Relaxed crystal structures

MgTe (P63/mmc), no spin, relaxed in r2SCAN+rVV10:
{"group": "P6_3/mmc", "cell": {"a": 4.192, "c": 6.838}, "sites": [["Mg", "2a", 0, 0, 0], ["Te", "2c", "1/3", "2/3", 0.25]]}

GaP (P63mc), relaxed in PBEsol:
{"group": "P6_3mc", "cell": {"a": 3.835, "c": 6.315}, "sites": [["Ga", "2b", "1/3", "2/3", 0], ["P", "2b", "1/3", "2/3", 0.374]]}
